Relaxed structures from a DFT study of these cases:
- the reaction Mn* + Cl* + Hhfac(g) → Mn(hfac)* + HCl(g) at a top Mn atom (originally bonded to 5 Cl) on MnCl2(10-14)
- the reaction Mn(hfac)* + Cl* → Mn vacancy + MnCl(hfac)(g) at a top Mn atom (originally bonded to 5 Cl) on MnCl2(10-14)
- the reaction Mn* + 2 Cl* → Mn vacancy + MnCl2(g) at a top Mn atom (originally bonded to 5 Cl) on MnCl2(10-14)
- the reaction Mn* + 2 Cl* + Hhfac(g) → Mn vacancy + MnCl(hfac)(g) + HCl(g) at a top Mn atom (originally bonded to 5 Cl) on MnCl2(10-14)
- the etch reaction MnCl2(s) + Hhfac(g) → MnCl(hfac)(g) + HCl(g) of bulk MnCl2 (R-3m)
- a top Mn atom (originally bonded to 5 Cl) carrying 1 hfac (the surface has 1 Cl fewer) on MnCl2(10-14)

They can include metastable forms and reference structures, such as a clean host or a free molecule. Learned potentials proposed many of the starting structures, and made any amorphous part.

A slab (C5Cl47F6HMn24O2, net moment 120 μB), relaxed in r2SCAN+rVV10 with the first 18 atoms held:
85
Lattice="13.1473 0 0 5.2802 12.0403 0 0 0 27.5" pbc="T T F"
Cl 13.055 0.14 6
Cl 2.979 2.147 6
Cl 6.051 4.154 6
Cl 9.121 6.161 6
Cl 12.193 8.168 6
Cl 15.264 10.174 6
Cl 8.175 0.903 6.336
Cl 11.246 2.909 6.336
Cl 14.317 4.916 6.336
Cl 4.241 6.923 6.336
Cl 7.312 8.93 6.336
Cl 10.383 10.937 6.336
Mn 10.707 0.38 6.488
Mn 13.779 2.386 6.488
Mn 3.703 4.393 6.488
Mn 6.774 6.4 6.488
Mn 9.845 8.407 6.488
Mn 12.916 10.414 6.488
Mn 8.024 1.132 8.837
Mn 11.097 3.131 8.834
Mn 14.165 5.143 8.833
Mn 4.081 7.162 8.824
Mn 7.16 9.169 8.833
Mn 10.227 11.181 8.834
Cl 10.531 0.649 8.932
Cl 5.548 1.578 8.884
Cl 13.594 2.648 8.929
Cl 8.616 3.58 8.856
Cl 3.516 4.669 8.92
Cl 11.692 5.578 8.877
Cl 6.587 6.686 8.92
Cl 14.755 7.599 8.898
Cl 9.666 8.696 8.921
Cl 4.679 9.612 8.911
Cl 12.741 10.694 8.928
Cl 7.738 11.612 8.917
Cl 6.028 4.165 11.337
Cl 9.136 6.196 11.319
Cl 7.965 1.263 11.402
Cl 2.971 2.134 11.38
Cl 11.005 3.236 11.391
Mn 8.53 3.723 11.399
Cl 14.102 5.222 11.389
Mn 11.63 5.668 11.437
Cl 4.026 7.223 11.375
Cl 12.215 8.151 11.375
Cl 7.118 9.24 11.397
Cl 10.19 11.267 11.385
Mn 5.476 1.67 11.456
Mn 14.709 7.671 11.463
Mn 4.638 9.671 11.465
Cl 15.276 10.184 11.481
Mn 7.687 11.695 11.483
Cl 13.038 0.079 11.641
Mn 2.776 2.372 13.827
Mn 5.825 4.458 13.773
Mn 8.905 6.487 13.752
Mn 12.058 8.331 13.823
Cl 5.371 1.935 13.944
Cl 8.399 4.011 13.888
Cl 11.471 5.864 13.933
Mn 15.201 10.309 13.937
Cl 14.586 7.785 13.966
Cl 4.487 9.652 13.968
Cl 7.765 11.865 13.968
Mn 13.079 0.076 14.201
Cl 13.562 2.493 14.297
Cl 3.476 4.63 14.3
Cl 6.549 6.704 14.255
Cl 9.713 8.668 14.31
Cl 12.843 10.551 14.316
O 10.861 0.023 14.85
F 8.515 1.227 14.86
C 10.559 0.679 15.916
C 9.103 1.148 16.049
O 5.489 11.904 16.247
F 9.023 2.347 16.644
F 8.413 0.277 16.808
C 11.379 0.958 16.986
C 12.697 0.474 17.106
H 10.967 1.525 17.808
F 1.491 0.291 18.465
C 13.384 0.719 18.465
F 13.381 2.032 18.756
F 12.715 0.084 19.443

A slab (C5Cl47F6HMn24O2, net moment 120 μB), relaxed in r2SCAN+rVV10 with the first 18 atoms held:
85
Lattice="13.1473 0 0 5.2802 12.0403 0 0 0 27.5" pbc="T T F"
Cl 13.055 0.14 6
Cl 2.979 2.147 6
Cl 6.051 4.154 6
Cl 9.121 6.161 6
Cl 12.193 8.168 6
Cl 15.264 10.174 6
Cl 8.175 0.903 6.336
Cl 11.246 2.909 6.336
Cl 14.317 4.916 6.336
Cl 4.241 6.923 6.336
Cl 7.312 8.93 6.336
Cl 10.383 10.937 6.336
Mn 10.707 0.38 6.488
Mn 13.779 2.386 6.488
Mn 3.703 4.393 6.488
Mn 6.774 6.4 6.488
Mn 9.845 8.407 6.488
Mn 12.916 10.414 6.488
Mn 8.022 1.135 8.833
Mn 11.104 3.132 8.83
Mn 14.169 5.137 8.829
Mn 4.086 7.16 8.826
Mn 7.154 9.177 8.837
Mn 10.218 11.182 8.838
Cl 10.534 0.652 8.928
Cl 5.535 1.582 8.895
Cl 13.607 2.648 8.931
Cl 8.629 3.574 8.876
Cl 3.521 4.662 8.925
Cl 11.69 5.581 8.86
Cl 6.591 6.687 8.921
Cl 14.753 7.583 8.872
Cl 9.656 8.699 8.925
Cl 4.681 9.616 8.89
Cl 12.725 10.697 8.923
Cl 7.74 11.627 8.923
Cl 6.09 4.146 11.337
Cl 12.188 8.17 11.347
Cl 15.257 10.143 11.341
Cl 7.965 1.223 11.39
Cl 11.051 3.245 11.388
Mn 8.58 3.662 11.438
Cl 14.088 5.235 11.387
Mn 11.615 5.699 11.413
Cl 9.123 6.163 11.352
Cl 4.026 7.237 11.368
Mn 14.697 7.671 11.436
Cl 7.091 9.253 11.4
Mn 4.615 9.689 11.448
Cl 10.168 11.281 11.406
Mn 5.487 1.676 11.455
Cl 2.984 2.156 11.536
Mn 7.673 11.717 11.49
Cl 13.054 0.114 11.589
Mn 5.936 4.478 13.769
Mn 8.98 6.431 13.796
Mn 12.02 8.434 13.789
Mn 15.051 10.422 13.778
Cl 8.449 3.912 13.934
Cl 11.493 5.89 13.928
Cl 14.508 7.883 13.933
Cl 5.497 1.917 14.002
Mn 3.07 2.372 14.029
Cl 3.574 4.742 14.017
Cl 4.384 9.664 13.977
Cl 7.594 11.884 13.973
Cl 10.563 0.616 14.086
Mn 18.207 12.035 14.142
Cl 6.65 6.695 14.331
Cl 9.687 8.675 14.303
Cl 12.727 10.681 14.307
O 1.689 2.35 15.518
O 12.964 0.261 16.121
C 1.709 2.412 16.777
F 3.966 3.082 16.793
F 2.473 4.629 17.113
C 13.15 0.72 17.265
C 2.773 3.354 17.37
C 0.886 1.728 17.662
F 10.994 0.236 18.077
C 12.291 0.029 18.343
F 17.791 10.749 18.329
H 0.973 1.943 18.715
F 2.925 3.219 18.69
F 12.536 0.477 19.581

A slab (C5Cl47F6HMn24O2, net moment 120 μB), relaxed in r2SCAN+rVV10 with the first 18 atoms held:
85
Lattice="13.1473 0 0 5.2802 12.0403 0 0 0 27.5" pbc="T T F"
Cl 13.055 0.14 6
Cl 2.979 2.147 6
Cl 6.051 4.154 6
Cl 9.121 6.161 6
Cl 12.193 8.168 6
Cl 15.264 10.174 6
Cl 8.175 0.903 6.336
Cl 11.246 2.909 6.336
Cl 14.317 4.916 6.336
Cl 4.241 6.923 6.336
Cl 7.312 8.93 6.336
Cl 10.383 10.937 6.336
Mn 10.707 0.38 6.488
Mn 13.779 2.386 6.488
Mn 3.703 4.393 6.488
Mn 6.774 6.4 6.488
Mn 9.845 8.407 6.488
Mn 12.916 10.414 6.488
Mn 8.026 1.146 8.825
Mn 11.109 3.139 8.828
Mn 14.18 5.137 8.83
Mn 4.099 7.155 8.833
Mn 7.165 9.181 8.836
Mn 10.231 11.184 8.837
Cl 10.539 0.66 8.926
Cl 5.537 1.588 8.891
Cl 13.615 2.653 8.931
Cl 8.634 3.588 8.875
Cl 3.531 4.662 8.929
Cl 11.703 5.588 8.863
Cl 6.6 6.69 8.923
Cl 14.771 7.582 8.878
Cl 9.664 8.701 8.926
Cl 4.69 9.612 8.899
Cl 12.735 10.703 8.921
Cl 7.753 11.631 8.92
Cl 15.273 10.139 11.334
Cl 7.982 1.235 11.366
Mn 5.498 1.681 11.449
Cl 11.057 3.259 11.386
Mn 8.578 3.677 11.442
Cl 6.087 4.159 11.351
Cl 14.105 5.235 11.39
Mn 11.632 5.71 11.417
Cl 9.136 6.174 11.351
Cl 4.046 7.247 11.397
Mn 14.714 7.666 11.439
Cl 12.206 8.177 11.355
Cl 7.097 9.266 11.404
Cl 10.192 11.274 11.398
Cl 13.066 0.142 11.52
Mn 4.627 9.698 11.461
Mn 7.705 11.728 11.483
Cl 3.012 2.14 11.602
Mn 5.915 4.443 13.788
Mn 8.96 6.431 13.793
Mn 12.023 8.415 13.798
Mn 15.038 10.437 13.762
Cl 8.468 3.933 13.939
Cl 11.509 5.897 13.931
Cl 14.545 7.897 13.933
Mn 12.843 0.193 14.011
Cl 10.47 0.673 13.971
Cl 5.627 1.87 13.972
Cl 4.406 9.824 14.016
Cl 7.581 11.845 13.966
Cl 3.549 4.595 14.137
Mn 3.176 2.181 14.165
Cl 6.612 6.679 14.304
Cl 9.683 8.663 14.31
Cl 12.722 10.658 14.332
O 13.469 1.481 15.467
O 3.031 2.191 16.161
C 13.356 1.557 16.722
F 17.023 11.888 16.797
F 11.02 1.896 16.911
C 12.007 1.08 17.288
C 2.485 2.291 17.278
C 1.161 2.008 17.626
F 3.894 3.99 18.098
F 4.509 1.942 18.446
C 3.45 2.758 18.385
F 11.989 0.993 18.62
H 14.033 2.077 18.666
F 2.884 2.795 19.598

A slab (C5Cl47F6HMn24O2, net moment 120 μB), relaxed in r2SCAN+rVV10 with the first 18 atoms held:
85
Lattice="13.1473 0 0 5.2802 12.0403 0 0 0 27.5" pbc="T T F"
Cl 13.055 0.14 6
Cl 2.979 2.147 6
Cl 6.051 4.154 6
Cl 9.121 6.161 6
Cl 12.193 8.168 6
Cl 15.264 10.174 6
Cl 8.175 0.903 6.336
Cl 11.246 2.909 6.336
Cl 14.317 4.916 6.336
Cl 4.241 6.923 6.336
Cl 7.312 8.93 6.336
Cl 10.383 10.937 6.336
Mn 10.707 0.38 6.488
Mn 13.779 2.386 6.488
Mn 3.703 4.393 6.488
Mn 6.774 6.4 6.488
Mn 9.845 8.407 6.488
Mn 12.916 10.414 6.488
Mn 8.026 1.132 8.836
Mn 11.097 3.132 8.833
Mn 14.165 5.143 8.833
Mn 4.083 7.163 8.826
Mn 7.161 9.17 8.834
Mn 10.228 11.18 8.835
Cl 10.532 0.649 8.932
Cl 5.55 1.578 8.885
Cl 13.594 2.65 8.929
Cl 8.615 3.582 8.855
Cl 3.517 4.671 8.92
Cl 11.692 5.579 8.876
Cl 6.588 6.687 8.92
Cl 14.756 7.6 8.898
Cl 9.667 8.696 8.92
Cl 4.679 9.613 8.908
Cl 12.742 10.694 8.928
Cl 7.739 11.613 8.913
Cl 6.031 4.167 11.336
Cl 9.137 6.198 11.319
Cl 7.968 1.264 11.402
Cl 2.975 2.135 11.376
Cl 11.007 3.232 11.39
Mn 8.533 3.725 11.398
Cl 14.104 5.222 11.39
Mn 11.631 5.663 11.439
Cl 4.028 7.225 11.377
Cl 12.216 8.147 11.373
Cl 7.119 9.242 11.397
Cl 10.191 11.266 11.385
Mn 5.479 1.671 11.456
Mn 14.71 7.671 11.462
Mn 4.638 9.672 11.462
Cl 15.277 10.184 11.482
Mn 7.689 11.697 11.478
Cl 13.041 0.078 11.629
Mn 2.771 2.381 13.822
Mn 5.824 4.458 13.774
Mn 8.903 6.487 13.752
Mn 12.055 8.332 13.82
Cl 5.371 1.938 13.943
Cl 8.402 4.011 13.887
Cl 11.471 5.865 13.934
Mn 15.198 10.309 13.939
Cl 14.586 7.787 13.968
Cl 4.485 9.664 13.968
Cl 7.764 11.874 13.965
Mn 13.084 0.084 14.189
Cl 13.55 2.51 14.24
Cl 3.474 4.635 14.298
Cl 6.549 6.703 14.257
Cl 9.71 8.668 14.309
Cl 12.837 10.554 14.294
O 10.86 0.028 14.863
F 8.499 1.221 14.859
C 10.561 0.722 15.902
C 9.093 1.146 16.045
O 5.486 11.973 16.227
F 8.972 2.332 16.656
F 8.437 0.239 16.793
C 11.397 1.076 16.942
C 12.722 0.621 17.054
H 10.992 1.687 17.733
F 1.466 1.68 17.97
C 13.526 0.979 18.317
F 6.061 11.905 18.937
F 12.823 1.711 19.191

A slab (C5Cl47F6HMn24O2, net moment 120 μB), relaxed in r2SCAN+rVV10 with the first 18 atoms held:
85
Lattice="13.1473 0 0 5.2802 12.0403 0 0 0 27.5" pbc="T T F"
Cl 13.055 0.14 6
Cl 2.979 2.147 6
Cl 6.051 4.154 6
Cl 9.121 6.161 6
Cl 12.193 8.168 6
Cl 15.264 10.174 6
Cl 8.175 0.903 6.336
Cl 11.246 2.909 6.336
Cl 14.317 4.916 6.336
Cl 4.241 6.923 6.336
Cl 7.312 8.93 6.336
Cl 10.383 10.937 6.336
Mn 10.707 0.38 6.488
Mn 13.779 2.386 6.488
Mn 3.703 4.393 6.488
Mn 6.774 6.4 6.488
Mn 9.845 8.407 6.488
Mn 12.916 10.414 6.488
Mn 8.016 1.145 8.836
Mn 11.097 3.139 8.837
Mn 14.168 5.14 8.832
Mn 4.091 7.149 8.833
Mn 7.154 9.168 8.826
Mn 10.231 11.177 8.834
Cl 10.532 0.66 8.927
Cl 5.528 1.578 8.913
Cl 13.603 2.657 8.932
Cl 8.621 3.583 8.884
Cl 3.518 4.656 8.93
Cl 11.688 5.588 8.856
Cl 6.589 6.676 8.92
Cl 14.765 7.586 8.876
Cl 9.659 8.692 8.921
Cl 4.68 9.606 8.898
Cl 12.737 10.701 8.92
Cl 7.749 11.618 8.91
Cl 9.099 6.17 11.337
Cl 12.211 8.202 11.319
Cl 7.982 1.229 11.385
Cl 11.037 3.267 11.403
Cl 6.045 4.141 11.378
Cl 14.079 5.242 11.391
Mn 11.602 5.728 11.399
Cl 4.03 7.229 11.39
Mn 14.705 7.674 11.439
Cl 7.097 9.231 11.377
Cl 15.287 10.158 11.374
Cl 10.189 11.248 11.398
Cl 13.066 0.151 11.484
Mn 5.481 1.662 11.477
Mn 8.548 3.673 11.455
Mn 4.633 9.677 11.462
Mn 7.708 11.678 11.462
Cl 2.965 2.085 11.632
Mn 5.844 4.384 13.824
Mn 8.895 6.464 13.774
Mn 11.976 8.492 13.753
Mn 15.127 10.339 13.82
Mn 12.99 0.274 13.941
Cl 8.443 3.942 13.943
Cl 11.473 6.015 13.888
Cl 14.543 7.871 13.935
Cl 5.553 1.837 13.965
Cl 4.509 9.793 13.968
Cl 7.555 11.669 13.969
Mn 3.005 2.091 14.19
Cl 3.476 4.513 14.248
Cl 10.629 0.519 14.303
Cl 6.546 6.639 14.299
Cl 9.621 8.709 14.256
Cl 12.782 10.674 14.308
O 13.932 2.036 14.863
F 11.573 3.228 14.866
C 13.636 2.724 15.907
C 12.169 3.154 16.051
O 3.278 1.927 16.229
F 12.054 4.342 16.659
F 11.51 2.252 16.803
C 14.472 3.069 16.95
C 2.647 2.61 17.06
H 14.067 3.676 17.745
F 4.542 3.655 17.987
C 3.45 2.956 18.327
F 3.845 1.836 18.94
F 2.749 3.686 19.205

A molecule (C5ClF6HMnO2, net moment 5 μB), relaxed in r2SCAN+rVV10:
16
C5ClF6HMnO2
Mn -1.06 -1.777 1.75
Cl -1.912 -3.202 3.157
O -0.879 0.224 1.652
C -0.341 0.905 0.737
C -0.382 2.42 1
F 0.257 2.699 2.142
F -1.651 2.826 1.12
F 0.191 3.128 0.02
C 0.258 0.436 -0.431
C 0.325 -0.926 -0.719
C 1.001 -1.382 -2.022
F 2.042 -2.175 -1.739
F 1.448 -0.356 -2.757
F 0.134 -2.079 -2.764
O -0.112 -1.882 -0.021
H 0.679 1.142 -1.127

A molecule (C5ClF6HMnO2, net moment 5 μB), relaxed in r2SCAN+rVV10:
16
C5ClF6HMnO2
Mn -1.301 -0.383 2.397
Cl -2.326 -0.691 4.292
O -1.649 -0.871 0.475
C -0.921 -0.609 -0.52
C -1.44 -1.106 -1.884
F -0.52 -1.886 -2.477
F -2.563 -1.799 -1.76
F -1.67 -0.061 -2.697
C 0.289 0.081 -0.528
C 0.859 0.588 0.637
C 2.2 1.332 0.481
F 2.648 1.788 1.642
F 2.06 2.37 -0.361
F 3.127 0.51 -0.041
O 0.406 0.509 1.811
H 0.801 0.228 -1.468
